Relaxed structures from a DFT study of Ge on Al's site in AlN (P63mc)

They can include metastable forms and reference structures, such as a clean host or a free molecule. Learned potentials proposed many of the starting structures, and made any amorphous part.

A periodic cell (Al79GeN80, charge +1), relaxed in HSE06:
160
Lattice="-12.419 0 0 6.2095 -5.3776 9.9362 -1.5524 13.4439 0" pbc="T T T"
Al -12.42 1.797 0.005
Al -9.312 1.795 0.002
Al -6.21 1.793 0.001
Al -3.109 1.795 0.002
Al -4.657 4.481 -0.001
Al -1.553 4.481 0
Al -12.42 7.166 0
Al -3.106 7.166 0.001
Al -1.553 9.833 0.014
Al -10.864 9.857 0.004
Al -4.661 9.857 0.004
Al -9.311 12.55 0.001
Al -6.214 12.55 0.001
Al -12.397 12.561 0.014
Al -3.128 12.561 0.014
N -10.873 -0.9 1.895
N -7.764 -0.898 1.896
N -4.655 -0.898 1.896
N -1.548 -0.9 1.895
N -9.317 1.789 1.898
N -6.209 1.79 1.898
N -3.103 1.79 1.897
N -0.001 1.791 1.898
N -10.869 4.481 1.898
N -7.763 4.479 1.901
N -4.656 4.481 1.898
N -1.553 4.481 1.897
N -9.317 7.171 1.9
N -6.208 7.171 1.9
N -3.104 7.173 1.897
N -0.002 7.173 1.897
N -10.869 9.86 1.897
N -7.762 9.86 1.897
N -4.656 9.86 1.898
N -1.553 9.866 1.894
Al -10.869 0.898 2.488
Al -7.762 0.895 2.483
Al -4.657 0.896 2.484
Al -1.552 0.898 2.489
Al -9.318 3.582 2.479
Al -6.207 3.582 2.478
Al -3.104 3.584 2.483
Al -0.002 3.585 2.484
Al -10.871 6.273 2.478
Al -7.763 6.273 2.468
Al -4.654 6.273 2.478
Al -1.553 6.273 2.483
Al -9.315 8.966 2.479
Al -6.21 8.966 2.479
Al -3.107 8.963 2.486
Al 0 8.963 2.486
Al -10.866 11.651 2.487
Al -7.762 11.653 2.483
Al -4.659 11.651 2.488
Al -1.553 11.652 2.5
N -9.316 -1.792 4.382
N -6.21 -1.792 4.381
N -3.104 -1.792 4.383
N -0.001 -1.792 4.387
N -7.763 0.896 4.381
N -4.657 0.896 4.382
N -1.553 0.895 4.383
N 1.551 0.895 4.383
N -9.315 3.585 4.383
N -6.21 3.585 4.383
N -3.105 3.584 4.381
N -0.001 3.584 4.382
N -7.763 6.274 4.377
N -4.658 6.275 4.383
N -1.553 6.274 4.382
N 1.551 6.275 4.383
N -9.316 8.963 4.383
N -6.21 8.963 4.383
N -3.104 8.964 4.381
N -0.002 8.964 4.381
Al -7.763 4.479 4.927
Al -9.317 7.171 4.927
Al -6.209 7.171 4.927
Al -7.763 -0.896 4.966
Al -4.658 -0.895 4.967
Al -1.554 -0.895 4.973
Al 1.552 -0.896 4.972
Al -9.315 1.788 4.963
Al -6.21 1.789 4.962
Al -3.105 1.791 4.968
Al -0.002 1.791 4.969
Al -4.654 4.479 4.961
Al -1.553 4.48 4.965
Al 1.548 4.479 4.962
Al -3.103 7.172 4.962
Al -0.004 7.172 4.962
Al -7.763 9.864 4.962
Al -4.655 9.862 4.964
Al -1.553 9.86 4.972
Al 1.548 9.861 4.964
N -6.21 -3.587 6.863
N -3.108 -3.592 6.864
N 0 -3.586 6.868
N 3.107 -3.592 6.863
N -7.763 -0.897 6.865
N -4.658 -0.897 6.865
N -1.553 -0.898 6.869
N 1.554 -0.897 6.868
N -6.215 1.797 6.863
N -3.106 1.792 6.866
N 0 1.792 6.867
N 3.109 1.797 6.864
N -7.762 4.504 6.863
N -4.659 4.482 6.863
N -1.553 4.483 6.865
N 1.553 4.482 6.864
N -9.295 7.158 6.863
N -6.23 7.158 6.863
N -3.111 7.172 6.863
N 0.005 7.172 6.863
Al -1.553 6.275 7.449
Al -6.21 -1.787 7.452
Al -3.105 -1.791 7.453
Al 0 -1.792 7.455
Al 3.104 -1.792 7.452
Al -7.763 0.893 7.453
Al -4.657 0.895 7.451
Al -1.553 0.895 7.454
Al 1.551 0.895 7.452
Al -6.187 3.572 7.457
Al -3.1 3.582 7.451
Al -0.006 3.582 7.451
Al 3.081 3.572 7.457
Ge -7.763 6.274 7.454
Al -4.636 6.261 7.457
Al 1.53 6.261 7.457
Al -6.211 8.989 7.458
Al -3.103 8.965 7.454
Al -0.003 8.965 7.454
Al 3.105 8.988 7.458
N -4.66 -4.484 9.346
N -1.554 -4.482 9.35
N 1.553 -4.482 9.35
N 4.658 -4.484 9.346
N -6.211 -1.794 9.348
N -3.107 -1.794 9.35
N 3.105 -1.794 9.349
N -4.659 0.898 9.349
N 1.553 0.898 9.35
N 4.656 0.897 9.349
N -6.212 3.589 9.346
N -3.107 3.587 9.349
N 0 3.587 9.349
N 3.106 3.589 9.346
N -7.763 6.274 9.329
N -4.661 6.274 9.345
N -1.553 6.275 9.346
N 1.555 6.274 9.346
N 0 -1.793 9.352
N -1.554 0.897 9.354
Al -4.659 -0.896 9.935
Al -1.553 -0.898 9.935
Al -3.106 1.793 9.935
Al 0 1.792 9.935
Al -1.553 4.482 9.935

A periodic cell (Al79GeN80, charge -1), relaxed in HSE06:
160
Lattice="-12.419 0 0 6.2095 -5.3776 9.9362 -1.5524 13.4439 0" pbc="T T T"
Al -12.404 1.782 0.008
Al -9.331 1.781 0.006
Al -10.869 4.479 0.009
Al -12.417 7.182 0.008
Al -9.32 7.173 0.005
Al -7.768 9.865 0.002
Al -4.653 9.868 0.004
Al -1.548 9.877 0.002
Al -9.33 12.539 0.002
Al -6.209 12.546 0.006
Al -3.089 12.54 0.004
Ge -12.412 12.545 0.082
N -7.783 -0.907 1.904
N -4.657 -0.898 1.899
N -1.532 -0.906 1.905
N -9.335 1.78 1.908
N -6.22 1.781 1.894
N -3.095 1.784 1.897
N 0.019 1.782 1.91
N -10.869 4.483 1.905
N -7.764 4.475 1.888
N -4.656 4.474 1.88
N -1.55 4.479 1.891
N -9.321 7.174 1.898
N -6.207 7.172 1.888
N -3.103 7.172 1.886
N 0.002 7.186 1.904
N -10.871 9.884 1.9
N -7.767 9.863 1.899
N -4.655 9.865 1.9
N -1.548 9.883 1.903
Al -7.78 0.886 2.495
Al -4.657 0.896 2.479
Al -1.536 0.886 2.497
Al -9.317 3.579 2.483
Al -6.211 3.577 2.465
Al -3.101 3.58 2.472
Al -0.002 3.58 2.49
Al -10.871 6.277 2.486
Al -7.764 6.271 2.464
Al -4.654 6.269 2.462
Al -1.55 6.276 2.472
Al -9.324 8.97 2.482
Al -6.21 8.968 2.473
Al -3.097 8.967 2.476
Al 0 8.986 2.499
Al -7.769 11.658 2.488
Al -4.652 11.659 2.489
Al -10.868 0.913 2.628
Al -10.858 11.646 2.621
Al -1.566 11.644 2.625
N 1.549 -0.894 2.804
N -6.193 -1.783 4.381
N -3.123 -1.783 4.382
N -7.765 0.897 4.398
N -4.657 0.9 4.381
N -1.551 0.897 4.4
N -9.304 3.605 4.379
N -6.208 3.577 4.36
N -3.102 3.584 4.37
N -0.016 3.607 4.389
N -7.759 6.271 4.359
N -4.656 6.263 4.358
N -1.553 6.276 4.37
N 1.548 6.271 4.38
N -9.309 8.942 4.371
N -3.113 8.943 4.367
N -6.21 8.97 4.367
N -0.001 8.963 4.399
N -9.196 -1.863 4.523
N -0.121 -1.863 4.526
N 1.551 1.038 4.529
Al 1.551 -0.897 4.771
Al -7.752 4.482 4.946
Al -4.659 4.47 4.941
Al -9.313 7.162 4.948
Al -6.207 7.173 4.926
Al -3.107 7.165 4.944
Al -7.771 9.865 4.949
Al -4.649 9.866 4.947
Al -7.728 -0.896 5.022
Al -4.658 -0.893 4.973
Al -1.588 -0.895 5.023
Al -9.295 1.828 5.021
Al -6.21 1.792 4.967
Al -3.105 1.795 4.97
Al -0.02 1.828 5.023
Al -1.561 4.492 4.967
Al 1.552 4.478 4.969
Al -0.002 7.168 4.97
Al -1.573 9.824 5.019
Al 1.571 9.825 5.021
N -6.222 -3.58 6.839
N -3.092 -3.58 6.838
N 1.552 -0.897 6.82
N -7.753 4.473 6.835
N -4.66 4.468 6.829
N -9.319 7.171 6.838
N -6.207 7.171 6.809
N -3.098 7.174 6.833
N -0.001 -3.616 6.908
N 3.106 -3.616 6.909
N -7.738 -0.883 6.91
N -4.658 -0.897 6.875
N -1.577 -0.882 6.912
N -6.203 1.795 6.868
N -3.112 1.798 6.871
N -0.025 1.811 6.912
N 3.13 1.81 6.91
N -1.56 4.487 6.868
N 1.555 4.481 6.871
N -0.001 7.159 6.87
Al 0.012 -1.788 7.409
Al 3.093 -1.788 7.41
Al 1.553 0.883 7.408
Al -6.207 3.589 7.443
Al -7.761 6.272 7.386
Al -4.653 6.269 7.379
Al -6.209 8.968 7.383
Al -6.204 -1.801 7.468
Al -3.112 -1.801 7.468
Al -7.749 0.903 7.476
Al -4.658 0.896 7.457
Al -1.565 0.904 7.477
Al -3.113 3.591 7.451
Al -0.004 3.599 7.467
Al 3.115 3.599 7.465
Al -1.561 6.278 7.454
Al 1.559 6.276 7.452
Al 0 8.947 7.476
Al -3.115 8.953 7.458
Al 3.114 8.953 7.459
N -4.659 -4.429 9.241
N -7.805 6.248 9.243
N -4.606 6.243 9.234
N -0.001 -1.797 9.335
N 3.107 -1.796 9.335
N 1.553 0.895 9.334
N -6.208 3.594 9.346
N -1.568 -4.49 9.356
N 1.552 -4.487 9.369
N 4.671 -4.489 9.358
N -6.206 -1.799 9.364
N -3.111 -1.799 9.364
N -4.66 0.897 9.356
N -1.56 0.901 9.369
N 4.666 0.902 9.369
N -3.109 3.585 9.352
N -0.001 3.598 9.362
N 3.108 3.594 9.361
N -1.554 6.279 9.353
N 1.554 6.281 9.353
Al -0.009 -3.588 9.926
Al 3.113 -3.587 9.928
Al -1.551 -0.903 9.923
Al 1.553 -0.901 9.909
Al 4.655 -0.901 9.926
Al 0.005 1.794 9.922
Al 3.102 1.793 9.922
Al -4.659 4.498 9.934

A periodic cell (Al79GeN80, charge +1), relaxed in DD-r2SCAN (23.6% exact exchange):
160
Lattice="-12.3744 0 0 6.1872 -5.3583 9.9012 -1.5468 13.3956 0" pbc="T T T"
Al -12.375 1.791 0.006
Al -9.279 1.789 0.002
Al -6.187 1.787 0.001
Al -3.098 1.789 0.003
Al -10.829 4.466 0
Al -7.735 4.464 0
Al -4.64 4.465 0
Al -1.548 4.465 0.001
Al -12.375 7.14 0.001
Al -9.282 7.145 -0.001
Al -6.187 7.144 0
Al -3.094 7.14 0.002
Al -10.825 9.822 0.004
Al -7.735 9.824 -0.001
Al -4.644 9.822 0.005
Al -1.548 9.798 0.014
Al -12.353 12.516 0.015
Al -9.277 12.505 0.002
Al -6.192 12.505 0.002
Al -3.117 12.516 0.015
N -10.834 -0.896 1.889
N -7.737 -0.894 1.89
N -4.639 -0.894 1.89
N -1.542 -0.896 1.889
N -9.284 1.783 1.892
N -6.187 1.784 1.892
N -3.092 1.784 1.891
N -0.001 1.785 1.892
N -10.829 4.465 1.892
N -7.735 4.463 1.894
N -4.639 4.465 1.892
N -1.547 4.466 1.891
N -9.283 7.146 1.894
N -6.186 7.145 1.894
N -3.093 7.148 1.891
N -0.002 7.147 1.891
N -10.83 9.825 1.891
N -7.734 9.825 1.891
N -4.639 9.825 1.892
N -1.547 9.83 1.888
Al -10.83 0.894 2.48
Al -7.734 0.892 2.475
Al -4.64 0.893 2.476
Al -1.547 0.895 2.48
Al -9.284 3.57 2.471
Al -6.185 3.57 2.47
Al -3.092 3.571 2.475
Al -0.002 3.572 2.476
Al -10.831 6.251 2.47
Al -7.735 6.251 2.46
Al -4.638 6.25 2.47
Al -1.547 6.251 2.475
Al -9.281 8.934 2.471
Al -6.188 8.934 2.471
Al -3.095 8.931 2.478
Al 0 8.931 2.478
Al -10.827 11.609 2.479
Al -7.734 11.611 2.475
Al -4.642 11.609 2.48
Al -1.548 11.61 2.491
N -9.283 -1.785 4.367
N -6.188 -1.785 4.366
N -3.093 -1.785 4.368
N -0.001 -1.785 4.372
N -7.735 0.893 4.366
N -4.641 0.893 4.367
N -1.547 0.892 4.368
N 1.546 0.892 4.368
N -9.282 3.572 4.368
N -6.188 3.573 4.368
N -3.094 3.572 4.367
N -0.001 3.571 4.367
N -7.735 6.252 4.362
N -4.641 6.253 4.368
N -1.548 6.252 4.367
N 1.546 6.252 4.368
N -9.282 8.931 4.368
N -6.187 8.931 4.368
N -3.093 8.932 4.367
N -0.002 8.932 4.366
Al -7.735 -0.893 4.95
Al -9.281 1.782 4.947
Al -6.188 1.783 4.946
Al -7.735 4.464 4.911
Al -4.637 4.463 4.945
Al -1.548 4.465 4.949
Al 1.542 4.463 4.945
Al -9.283 7.146 4.911
Al -6.187 7.145 4.911
Al -3.091 7.147 4.946
Al -0.004 7.147 4.946
Al -7.735 9.828 4.945
Al -4.638 9.826 4.948
Al 1.543 9.826 4.947
Al -4.641 -0.892 4.95
Al -1.548 -0.892 4.957
Al 1.546 -0.893 4.955
Al -3.094 1.785 4.951
Al -0.002 1.785 4.952
Al -1.548 9.825 4.955
N -6.188 -3.574 6.84
N -3.097 -3.579 6.841
N 0 -3.573 6.844
N 3.096 -3.58 6.84
N -7.735 -0.894 6.841
N -4.642 -0.894 6.842
N -1.548 -0.895 6.846
N 1.548 -0.894 6.844
N -6.192 1.791 6.84
N -3.095 1.786 6.843
N 0 1.786 6.844
N 3.097 1.792 6.84
N -7.735 4.49 6.84
N -4.642 4.466 6.84
N -1.547 4.468 6.841
N 1.548 4.466 6.84
N -9.259 7.132 6.84
N -6.21 7.132 6.84
N -3.1 7.147 6.839
N 0.006 7.146 6.839
Al -6.188 -1.78 7.426
Al -3.094 -1.784 7.427
Al 0 -1.785 7.43
Al 3.093 -1.785 7.427
Al -7.735 0.89 7.427
Al -4.64 0.892 7.425
Al -1.548 0.892 7.429
Al 1.546 0.892 7.427
Al -6.166 3.56 7.431
Al -3.089 3.569 7.425
Al -0.006 3.569 7.426
Al 3.071 3.56 7.432
Al -4.619 6.238 7.431
Al 1.525 6.238 7.431
Ge -7.735 6.251 7.429
Al -1.547 6.252 7.424
Al -3.092 8.933 7.429
Al -0.003 8.933 7.429
Al -6.189 8.956 7.432
Al 3.094 8.956 7.432
N -4.644 -4.468 9.314
N -1.549 -4.466 9.318
N 1.547 -4.466 9.317
N 4.642 -4.468 9.314
N -6.188 -1.788 9.316
N -3.096 -1.787 9.318
N 0 -1.786 9.32
N 3.094 -1.787 9.316
N -4.643 0.895 9.316
N -1.548 0.894 9.321
N 1.548 0.895 9.318
N 4.64 0.894 9.317
N -6.19 3.576 9.313
N -3.096 3.574 9.316
N 0.001 3.574 9.317
N 3.095 3.576 9.314
N -7.735 6.252 9.294
N -4.645 6.252 9.313
N -1.547 6.252 9.314
N 1.55 6.252 9.313

A periodic cell (Al79GeN80, charge -1), relaxed in DD-r2SCAN (23.6% exact exchange):
160
Lattice="-12.3744 0 0 6.1872 -5.3583 9.9012 -1.5468 13.3956 0" pbc="T T T"
Al -12.359 1.774 0.011
Al -9.299 1.773 0.01
Al -10.83 4.463 0.012
Al -9.287 7.149 0.008
Al -12.372 7.157 0.011
Al -10.831 9.842 0.001
Al -7.74 9.83 0.006
Al -4.637 9.833 0.007
Al -1.541 9.843 0.006
Al -9.298 12.495 0.006
Al -6.187 12.501 0.009
Al -3.076 12.495 0.007
Ge -12.367 12.5 0.074
N -7.757 -0.904 1.9
N -4.641 -0.895 1.896
N -1.526 -0.903 1.902
N -9.303 1.773 1.904
N -6.198 1.775 1.89
N -3.083 1.778 1.894
N 0.019 1.775 1.907
N -10.831 4.468 1.901
N -7.737 4.459 1.884
N -4.639 4.458 1.877
N -1.544 4.463 1.888
N -9.288 7.149 1.894
N -6.186 7.146 1.884
N -3.092 7.147 1.882
N 0.002 7.161 1.9
N -10.832 9.849 1.897
N -7.739 9.828 1.895
N -4.638 9.83 1.896
N -1.542 9.849 1.899
Al -7.753 0.883 2.489
Al -4.641 0.893 2.473
Al -1.53 0.883 2.491
Al -9.284 3.565 2.478
Al -6.189 3.564 2.459
Al -3.09 3.567 2.466
Al -0.001 3.567 2.485
Al -7.736 6.249 2.458
Al -4.637 6.247 2.456
Al -10.833 6.255 2.48
Al -1.545 6.254 2.466
Al -9.291 8.939 2.476
Al -6.188 8.936 2.467
Al -3.086 8.936 2.47
Al 0 8.954 2.493
Al -7.742 11.617 2.482
Al -4.635 11.617 2.483
Al -10.829 0.907 2.625
Al -10.821 11.607 2.617
Al -1.558 11.604 2.621
N 1.543 -0.89 2.806
N -6.186 3.565 4.347
N -7.731 6.249 4.346
N -4.64 6.241 4.345
N -6.171 -1.777 4.369
N -3.112 -1.776 4.37
N -7.737 0.894 4.386
N -4.64 0.897 4.369
N -1.546 0.894 4.388
N -9.271 3.592 4.367
N -3.091 3.571 4.358
N -0.016 3.594 4.377
N 1.542 6.249 4.367
N -1.547 6.254 4.357
N -9.276 8.91 4.359
N -6.187 8.938 4.354
N -3.102 8.911 4.355
N -0.001 8.931 4.387
N -9.162 -1.857 4.512
N -0.123 -1.857 4.515
N 1.545 1.036 4.518
Al 1.545 -0.893 4.758
Al -7.725 4.466 4.931
Al -4.643 4.455 4.926
Al -9.28 7.137 4.934
Al -6.185 7.147 4.91
Al -3.096 7.14 4.93
Al -7.744 9.83 4.934
Al -4.632 9.83 4.933
Al -7.701 -0.893 5.008
Al -4.642 -0.89 4.959
Al -1.583 -0.892 5.009
Al -9.263 1.821 5.007
Al -6.187 1.786 4.953
Al -3.095 1.788 4.955
Al -0.02 1.822 5.009
Al -1.555 4.476 4.953
Al 1.546 4.463 4.954
Al -0.002 7.142 4.955
Al -1.568 9.789 5.005
Al 1.566 9.79 5.006
N -6.2 -3.567 6.818
N -3.082 -3.567 6.817
N 1.546 -0.893 6.801
N -6.181 1.79 6.847
N -3.101 1.792 6.85
N -7.726 4.457 6.814
N -4.643 4.453 6.807
N -1.555 4.472 6.847
N 1.549 4.465 6.85
N -9.286 7.146 6.816
N -6.185 7.145 6.786
N -3.088 7.148 6.812
N -0.001 7.134 6.849
N -0.002 -3.603 6.887
N 3.094 -3.603 6.888
N -7.71 -0.879 6.889
N -4.641 -0.894 6.853
N -1.572 -0.879 6.891
N -0.026 1.805 6.891
N 3.119 1.804 6.889
Al -6.182 -1.795 7.445
Al -3.101 -1.794 7.445
Al 0.011 -1.782 7.386
Al 3.082 -1.781 7.387
Al -4.642 0.893 7.434
Al 1.547 0.881 7.385
Al -6.185 3.577 7.42
Al -3.102 3.578 7.428
Al -0.004 3.586 7.444
Al 3.104 3.586 7.442
Al -4.637 6.247 7.354
Al -7.733 6.25 7.361
Al -1.556 6.256 7.43
Al 1.553 6.254 7.429
Al -6.187 8.935 7.358
Al -3.105 8.921 7.435
Al 3.103 8.921 7.436
Al -7.722 0.9 7.453
Al -1.56 0.901 7.454
Al -0.001 8.916 7.453
N -4.642 -4.419 9.21
N -7.773 6.229 9.211
N -4.594 6.223 9.202
N -1.563 -4.474 9.326
N 1.546 -4.471 9.339
N 4.655 -4.473 9.328
N -6.184 -1.794 9.334
N -3.101 -1.793 9.334
N -0.002 -1.791 9.305
N 3.095 -1.79 9.306
N -4.644 0.894 9.326
N -1.555 0.898 9.34
N 1.547 0.893 9.304
N 4.649 0.898 9.339
N -6.186 3.582 9.316
N -3.099 3.574 9.322
N -0.001 3.585 9.332
N 3.098 3.583 9.331
N -1.55 6.257 9.323
N 1.55 6.258 9.322
Al -0.009 -3.576 9.895
Al 3.102 -3.574 9.897
Al -1.546 -0.9 9.892
Al 1.547 -0.898 9.877
Al 4.639 -0.898 9.894
Al 0.005 1.787 9.89
Al 3.091 1.788 9.89

A periodic cell (Al79GeN80, charge +1), relaxed in r2SCAN:
160
Lattice="-12.4284 0 0 6.2142 -5.3816 9.9578 -1.5535 13.4541 0" pbc="T T T"
Al -12.429 1.799 0.007
Al -9.319 1.797 0.003
Al -6.215 1.794 0.002
Al -3.111 1.797 0.004
Al -10.876 4.485 0.001
Al -7.768 4.484 0
Al -4.661 4.484 0.001
Al -1.555 4.485 0.002
Al -12.429 7.171 0.002
Al -9.323 7.176 0
Al -6.214 7.175 0
Al -3.108 7.171 0.003
Al -1.554 9.84 0.015
Al -10.872 9.865 0.006
Al -7.769 9.867 0
Al -4.665 9.865 0.006
Al -12.406 12.571 0.016
Al -9.318 12.559 0.003
Al -6.219 12.559 0.003
Al -3.132 12.571 0.016
N -10.881 -0.9 1.899
N -7.77 -0.898 1.9
N -4.659 -0.898 1.9
N -1.549 -0.9 1.899
N -9.324 1.791 1.901
N -6.214 1.792 1.902
N -3.105 1.791 1.901
N -0.001 1.792 1.902
N -10.877 4.484 1.902
N -7.769 4.482 1.904
N -4.659 4.484 1.902
N -1.554 4.485 1.901
N -9.324 7.177 1.903
N -6.213 7.177 1.904
N -3.106 7.179 1.901
N -0.002 7.179 1.901
N -10.877 9.868 1.901
N -7.768 9.867 1.901
N -4.66 9.868 1.902
N -1.554 9.873 1.898
Al -10.877 0.899 2.495
Al -7.768 0.896 2.49
Al -4.66 0.896 2.491
Al -1.553 0.899 2.496
Al -9.325 3.585 2.486
Al -6.212 3.585 2.485
Al -3.106 3.587 2.49
Al -0.002 3.588 2.491
Al -10.879 6.278 2.485
Al -7.769 6.278 2.474
Al -4.658 6.277 2.485
Al -1.554 6.278 2.49
Al -9.322 8.973 2.486
Al -6.215 8.973 2.486
Al -3.109 8.97 2.493
Al 0.001 8.97 2.493
Al -10.874 11.66 2.494
Al -7.768 11.662 2.49
Al -4.662 11.66 2.495
Al -1.554 11.661 2.506
N -9.323 -1.793 4.391
N -6.215 -1.793 4.39
N -3.107 -1.793 4.392
N -0.001 -1.793 4.396
N -7.769 0.897 4.39
N -4.661 0.897 4.391
N -1.554 0.896 4.392
N 1.552 0.896 4.392
N -9.322 3.588 4.392
N -6.215 3.588 4.392
N -3.108 3.587 4.391
N -0.001 3.587 4.391
N -7.769 6.279 4.385
N -4.661 6.28 4.392
N -1.554 6.279 4.391
N 1.552 6.28 4.392
N -9.323 8.97 4.391
N -6.215 8.97 4.392
N -3.107 8.971 4.391
N -0.002 8.971 4.39
Al -7.769 4.483 4.939
Al -9.323 7.177 4.939
Al -6.214 7.177 4.939
Al -7.769 -0.896 4.979
Al -4.661 -0.896 4.979
Al -1.555 -0.896 4.986
Al 1.553 -0.896 4.984
Al -9.322 1.79 4.976
Al -6.215 1.79 4.975
Al -3.107 1.793 4.98
Al -0.002 1.793 4.981
Al -4.658 4.482 4.974
Al -1.554 4.484 4.978
Al 1.549 4.483 4.974
Al -3.105 7.178 4.975
Al -0.004 7.178 4.975
Al -7.768 9.871 4.975
Al -4.658 9.869 4.977
Al -1.554 9.867 4.984
Al 1.55 9.869 4.977
N -6.215 -3.589 6.878
N -3.11 -3.594 6.879
N 0 -3.589 6.882
N 3.109 -3.595 6.878
N -7.769 -0.898 6.879
N -4.662 -0.898 6.88
N -1.554 -0.899 6.884
N 1.555 -0.898 6.882
N -6.219 1.799 6.878
N -3.108 1.794 6.881
N 0 1.793 6.882
N 3.111 1.799 6.878
N -7.768 4.505 6.877
N -4.662 4.486 6.878
N -1.554 4.487 6.879
N 1.554 4.486 6.878
N -9.305 7.166 6.877
N -6.232 7.166 6.877
N -3.113 7.178 6.877
N 0.005 7.178 6.877
Al -6.215 -1.787 7.47
Al -3.108 -1.792 7.47
Al 0 -1.793 7.473
Al 3.106 -1.793 7.47
Al -7.769 0.894 7.47
Al -4.66 0.896 7.468
Al -1.554 0.896 7.472
Al 1.552 0.895 7.47
Al -6.191 3.575 7.475
Al -3.102 3.584 7.469
Al -0.006 3.584 7.469
Al 3.083 3.575 7.476
Ge -7.768 6.279 7.472
Al -4.639 6.265 7.475
Al -1.554 6.279 7.467
Al 1.53 6.265 7.475
Al -6.216 8.996 7.476
Al -3.106 8.972 7.472
Al -0.003 8.972 7.472
Al 3.107 8.996 7.476
N -4.664 -4.487 9.367
N -1.555 -4.485 9.37
N 1.554 -4.485 9.37
N 4.662 -4.487 9.366
N -6.215 -1.795 9.368
N -3.109 -1.795 9.37
N 0 -1.794 9.372
N 3.107 -1.795 9.369
N -4.663 0.898 9.369
N -1.555 0.898 9.373
N 1.554 0.898 9.37
N 4.66 0.898 9.369
N -6.217 3.591 9.366
N -3.109 3.59 9.369
N 0 3.59 9.369
N 3.108 3.591 9.366
N -7.769 6.279 9.353
N -4.665 6.279 9.366
N -1.554 6.28 9.366
N 1.556 6.279 9.366

A periodic cell (Al79GeN80, charge -1), relaxed in r2SCAN:
160
Lattice="-12.4284 0 0 6.2142 -5.3816 9.9578 -1.5535 13.4541 0" pbc="T T T"
Al -12.415 1.786 0.012
Al -9.337 1.785 0.01
Al -10.877 4.483 0.012
Al -12.426 7.187 0.011
Al -9.326 7.178 0.009
Al -10.876 9.881 0.002
Al -7.773 9.872 0.006
Al -4.657 9.875 0.008
Al -1.55 9.882 0.006
Al -9.335 12.549 0.006
Al -6.214 12.556 0.011
Al -3.094 12.55 0.008
Ge -12.422 12.555 0.085
N -7.788 -0.907 1.91
N -4.661 -0.898 1.906
N -1.535 -0.906 1.912
N -9.341 1.782 1.914
N -6.224 1.784 1.901
N -3.098 1.786 1.904
N 0.018 1.784 1.917
N -10.878 4.487 1.911
N -7.77 4.479 1.895
N -4.66 4.478 1.888
N -1.552 4.483 1.898
N -9.327 7.179 1.904
N -6.212 7.177 1.895
N -3.106 7.177 1.893
N 0.002 7.191 1.91
N -10.879 9.89 1.906
N -7.772 9.87 1.905
N -4.659 9.872 1.906
N -1.55 9.889 1.909
Al -7.785 0.887 2.504
Al -4.661 0.897 2.489
Al -1.538 0.888 2.506
Al -9.324 3.582 2.493
Al -6.216 3.58 2.475
Al -3.104 3.583 2.482
Al -0.002 3.584 2.5
Al -10.88 6.282 2.496
Al -7.769 6.277 2.475
Al -4.658 6.274 2.473
Al -1.552 6.281 2.482
Al -9.33 8.976 2.491
Al -6.215 8.974 2.483
Al -3.101 8.974 2.486
Al 0 8.992 2.508
Al -7.774 11.667 2.498
Al -4.656 11.667 2.499
Al -10.876 0.916 2.636
Al -10.864 11.654 2.629
Al -1.569 11.653 2.633
N 1.55 -0.894 2.8
N -6.198 -1.785 4.393
N -3.125 -1.784 4.394
N -7.771 0.897 4.41
N -4.661 0.901 4.394
N -1.552 0.898 4.412
N -9.312 3.607 4.391
N -6.213 3.58 4.372
N -3.105 3.586 4.383
N -0.016 3.61 4.401
N -7.765 6.276 4.372
N -4.66 6.269 4.371
N -1.554 6.281 4.382
N 1.549 6.276 4.391
N -9.316 8.95 4.383
N -6.215 8.977 4.379
N -3.115 8.951 4.379
N -0.001 8.971 4.411
N -9.205 -1.863 4.531
N -0.12 -1.863 4.534
N 1.552 1.037 4.537
Al 1.552 -0.897 4.78
Al -6.212 7.178 4.944
Al -7.735 -0.897 5.036
Al -4.662 -0.894 4.988
Al -1.589 -0.896 5.037
Al -9.304 1.829 5.035
Al -6.215 1.794 4.982
Al -3.108 1.796 4.985
Al -0.02 1.829 5.037
Al -7.759 4.485 4.961
Al -4.663 4.474 4.957
Al -1.562 4.496 4.982
Al 1.553 4.483 4.984
Al -9.321 7.169 4.964
Al -3.109 7.172 4.96
Al -0.002 7.174 4.985
Al -1.574 9.833 5.033
Al 1.572 9.834 5.035
Al -7.777 9.872 4.964
Al -4.653 9.873 4.963
N 1.553 -0.897 6.836
N -4.664 4.471 6.846
N -6.212 7.177 6.83
N -6.228 -3.583 6.856
N -3.095 -3.582 6.855
N -0.001 -3.617 6.924
N 3.107 -3.617 6.925
N -7.745 -0.884 6.926
N -4.661 -0.898 6.892
N -1.578 -0.883 6.928
N -6.208 1.797 6.885
N -3.114 1.799 6.888
N -0.025 1.812 6.927
N 3.131 1.811 6.926
N -7.76 4.476 6.853
N -1.561 4.491 6.886
N 1.556 4.485 6.888
N -9.327 7.178 6.855
N -3.101 7.18 6.85
N -0.001 7.165 6.887
Al 0.012 -1.789 7.431
Al 3.094 -1.789 7.432
Al 1.554 0.884 7.429
Al -7.768 6.276 7.407
Al -4.656 6.273 7.401
Al -6.214 8.976 7.405
Al -6.209 -1.802 7.488
Al -3.114 -1.802 7.488
Al -7.756 0.904 7.496
Al -4.662 0.896 7.477
Al -1.566 0.905 7.497
Al -6.212 3.592 7.464
Al -3.115 3.594 7.472
Al -0.004 3.601 7.487
Al 3.117 3.601 7.485
Al -1.562 6.283 7.474
Al 1.56 6.281 7.472
Al -3.118 8.961 7.478
Al -0.001 8.955 7.496
Al 3.116 8.96 7.479
N -4.663 -4.421 9.263
N -7.821 6.248 9.265
N -4.6 6.242 9.256
N -1.569 -4.492 9.378
N 1.553 -4.49 9.391
N 4.674 -4.492 9.38
N -6.212 -1.798 9.386
N -3.112 -1.798 9.386
N -0.001 -1.798 9.358
N 3.108 -1.797 9.358
N -4.664 0.898 9.378
N -1.56 0.901 9.391
N 1.553 0.896 9.357
N 4.669 0.903 9.39
N -6.213 3.597 9.368
N -3.11 3.587 9.375
N -0.001 3.6 9.384
N 3.109 3.595 9.384
N -1.554 6.284 9.376
N 1.554 6.285 9.375
Al 1.554 -0.901 9.937
Al 0.005 1.795 9.949
Al 3.103 1.794 9.949
Al -0.009 -3.591 9.953
Al 3.114 -3.589 9.955
Al -1.551 -0.903 9.95
Al 4.658 -0.9 9.953
